Relaxed point defects in NbLiCs6S12Ga4 (C2)

Each is one defect in a periodic cell, named by the atoms that it adds and removes. Nearby atoms may have rearranged, and its site needn't be the most stable one. Unless it was free, the lattice is the bulk crystal's, which may come from another functional.

One interstitial Li atom (Cs30Ga20Li6Nb5S60, charge +1), relaxed in r2SCAN:
121
Lattice="-6.719 6.1851 -10.9566 13.5917 6.1851 -5.4761 4.5818 -12.3703 -10.9551" pbc="T T T"
Li 10.301 0.138 -24.651
S 8.506 -1.233 -23.729
S 10.891 1.321 -22.607
Cs 5.311 -1.755 -21.885
Cs 12.991 -1.736 -21.933
Nb 9.146 0.01 -21.923
Cs 9.146 4.452 -21.914
S 7.403 1.319 -21.231
S 3.671 -4.949 -21.046
S 9.783 -1.257 -20.127
S 5.834 5.109 -20.082
S 2.165 -1.192 -20.037
Ga 4.235 -6.111 -19.163
Cs 15.533 -4.337 -19.21
Ga 0.471 0.078 -19.169
Li 7.979 0.105 -19.203
Cs 4.175 1.839 -19.248
Cs 0.504 -4.336 -19.09
Cs 7.947 -4.316 -19.126
Cs 11.833 1.828 -19.144
Cs 8.034 8.022 -19.146
S 2.539 -7.389 -18.302
S -1.237 -1.18 -18.305
S 13.89 -1.218 -18.302
S 10.063 4.974 -18.298
S 6.185 -1.232 -18.222
S 12.343 -5.041 -17.374
S 4.777 -4.904 -17.297
S 1.031 1.253 -17.287
S 4.731 7.532 -17.341
S 8.577 1.347 -17.214
Cs 10.71 -1.802 -16.543
Cs 6.819 4.462 -16.509
Cs 6.814 -7.903 -16.385
Ga 3.1 -6.196 -16.431
Ga 10.603 -6.221 -16.446
Nb 18.16 -6.173 -16.43
Cs 3.03 -1.762 -16.413
Ga -0.677 -0.009 -16.425
Nb 6.864 0.037 -16.448
Ga 10.639 6.126 -16.413
Ga 3.083 6.224 -16.43
S 16.43 -4.851 -15.732
S 5.143 1.357 -15.723
S 1.394 -4.939 -15.563
S 8.956 -4.9 -15.574
S -2.386 1.246 -15.558
S 12.75 1.249 -15.618
S 8.912 7.31 -15.47
S 1.38 7.456 -15.51
S 3.687 -7.375 -14.561
S 11.157 -7.405 -14.575
S 7.558 -1.174 -14.635
S 11.302 4.949 -14.552
S 3.698 5.041 -14.57
S 7.499 11.123 -14.631
S -0.111 -1.188 -14.543
S 14.999 -1.177 -14.539
Cs 9.731 1.749 -13.953
Cs 13.205 -4.366 -13.77
Cs 1.939 1.816 -13.774
Ga 1.984 -6.119 -13.697
Ga 9.48 -6.11 -13.701
Cs 5.746 -4.33 -13.705
Ga -1.827 0.063 -13.685
Ga 13.278 0.079 -13.719
Li 5.866 0.289 -13.652
Ga 1.973 6.258 -13.663
Cs 5.718 8.059 -13.697
Ga 9.579 6.12 -13.648
S 11.547 -1.171 -12.876
S 7.757 -7.345 -12.837
S 0.296 4.958 -12.806
S 4.105 -1.127 -12.713
S 7.932 4.746 -12.736
S 13.765 1.311 -11.851
S 2.562 -4.932 -11.829
S 10.057 -4.943 -11.824
S -1.285 1.246 -11.803
S 10.068 7.35 -11.779
S 2.507 7.46 -11.794
S 6.31 -11.051 -11.646
S 6.465 1.462 -11.518
Cs 4.612 -7.908 -10.954
Ga 0.871 -6.209 -10.964
Ga 8.335 -6.183 -10.954
Cs 0.845 -1.758 -10.974
Cs 8.402 -1.814 -11.005
Ga 12.046 0.066 -11.024
Nb 4.685 0.107 -10.89
Li 8.351 3.021 -10.877
Cs -2.916 4.408 -10.947
Cs 12.169 4.431 -10.913
Cs 4.456 4.499 -10.942
Ga 8.355 6.128 -10.942
Ga 0.813 6.176 -10.936
S 10.281 1.332 -10.181
S 2.901 1.365 -10.235
S 6.651 -4.902 -10.08
S 6.649 7.371 -10.125
S 5.247 -1.189 -9.107
S 8.781 4.778 -9.115
S 1.378 5.009 -9.051
Cs -0.331 1.867 -8.296
Cs 3.469 -4.346 -8.214
Li 3.43 0.159 -8.187
Ga 10.857 0.171 -8.246
Ga 7.106 6.147 -8.247
Cs 7.016 1.777 -7.807
S 9.197 -1.123 -7.359
S 5.369 4.983 -7.363
S 1.665 -1.235 -7.293
S 12.927 4.952 -7.28
S 3.993 1.347 -6.126
Nb 2.266 0.005 -5.464
Cs 6.083 -1.818 -5.424
Cs 9.775 4.44 -5.39
S 0.52 1.313 -4.778
S 2.899 -1.254 -3.665
Li 1.126 0.138 -2.729
Cs 4.905 1.839 -2.623

One Li vacancy (Cs30Ga20Li4Nb5S60, charge -1), relaxed in r2SCAN:
119
Lattice="-6.719 6.1851 -10.9566 13.5917 6.1851 -5.4761 4.5818 -12.3703 -10.9551" pbc="T T T"
S 8.498 -1.295 -23.661
S 10.905 1.376 -22.535
Cs 12.923 -1.731 -22.005
Cs 5.375 -1.75 -21.943
Nb 9.185 0.019 -21.945
Cs 9.161 4.418 -21.881
S 7.405 1.313 -21.242
S 3.714 -4.943 -21.027
S 2.15 -1.19 -20.053
S 9.817 -1.214 -20.091
S 5.975 5.017 -20.007
Cs 4.258 1.835 -19.292
Ga 4.275 -6.112 -19.15
Cs 15.519 -4.353 -19.24
Cs 8.029 -4.303 -19.24
Ga 0.475 0.102 -19.185
Li 8.028 0.154 -19.203
Cs 0.323 -4.4 -19.066
Cs 11.817 1.817 -19.13
Cs 8.004 8.068 -19.127
S 2.582 -7.376 -18.276
S 13.89 -1.189 -18.28
S -1.245 -1.127 -18.317
S 10.078 5.014 -18.326
S 6.224 -1.227 -18.227
S 12.325 -4.952 -17.32
S 4.837 -4.913 -17.287
S 1.059 1.272 -17.305
S 4.789 7.444 -17.282
S 8.594 1.359 -17.115
Ga 10.611 -6.193 -16.453
Cs 3.031 -1.772 -16.479
Cs 10.703 -1.771 -16.482
Cs 6.887 -7.897 -16.448
Ga 3.14 -6.181 -16.411
Nb 18.149 -6.171 -16.404
Ga -0.662 0.028 -16.44
Nb 6.865 0.033 -16.432
Cs 6.855 4.471 -16.424
Ga 3.109 6.162 -16.419
Ga 10.639 6.175 -16.44
S 16.428 -4.811 -15.828
S 5.113 1.338 -15.744
S 1.428 -4.931 -15.553
S 8.926 -4.906 -15.59
S 12.699 1.245 -15.554
S -2.348 1.301 -15.559
S 1.402 7.417 -15.551
S 8.944 7.436 -15.58
S 7.524 11.075 -14.684
S 11.158 -7.382 -14.581
S -0.102 -1.17 -14.573
S 7.515 -1.212 -14.622
S 11.196 4.983 -14.567
S 3.708 -7.35 -14.53
S 15.011 -1.136 -14.523
S 3.68 4.985 -14.543
Cs 13.415 -4.391 -13.81
Cs 1.918 1.844 -13.772
Ga 1.988 -6.104 -13.673
Ga 9.479 -6.094 -13.714
Cs 5.724 -4.329 -13.689
Ga -1.804 0.088 -13.701
Ga 13.279 0.084 -13.67
Li 5.722 0.157 -13.697
Ga 1.966 6.236 -13.677
Ga 9.483 6.242 -13.709
Cs 5.715 8.094 -13.691
Cs 9.555 1.839 -13.619
S 7.767 4.987 -12.859
S 7.759 -7.339 -12.848
S 3.937 -1.221 -12.757
S 11.596 -1.208 -12.811
S 0.26 4.974 -12.817
S 2.525 -4.89 -11.807
S 10.046 -4.926 -11.837
S -1.236 1.249 -11.815
S 13.799 1.293 -11.796
S 2.518 7.423 -11.81
S 10.041 7.416 -11.833
S 6.333 -11.056 -11.633
S 6.322 1.342 -11.644
Cs 4.589 -7.959 -10.97
Ga 8.333 -6.171 -10.968
Cs 0.743 -1.765 -10.959
Cs 8.407 -1.763 -10.977
Nb 4.581 0.03 -10.954
Cs 4.583 4.469 -10.962
Ga 8.327 6.161 -10.974
Ga 0.84 -6.176 -10.936
Ga 12.127 -0.008 -10.938
Cs -2.937 4.443 -10.931
Cs 12.052 4.436 -10.871
Ga 0.826 6.159 -10.939
S 2.839 1.345 -10.268
S 6.652 -4.879 -10.095
S 10.397 1.232 -10.08
S 6.643 7.441 -10.113
S 5.225 -1.218 -9.149
S 1.4 4.989 -9.059
S 8.871 4.969 -9.1
Cs -0.381 1.848 -8.295
Cs 3.44 -4.325 -8.207
Ga 10.969 0.067 -8.198
Li 3.435 0.159 -8.216
Ga 7.179 6.246 -8.238
Cs 7.247 1.857 -8.118
S 5.454 5.004 -7.381
S 1.644 -1.213 -7.293
S 9.272 -1.209 -7.343
S 12.933 4.968 -7.304
S 4.045 1.339 -6.17
Cs 6.12 -1.751 -5.484
Nb 2.293 0.032 -5.483
Cs 9.837 4.464 -5.358
S 0.561 1.356 -4.801
S 2.935 -1.227 -3.689
Li 1.129 0.153 -2.715
Cs 4.895 1.843 -2.609
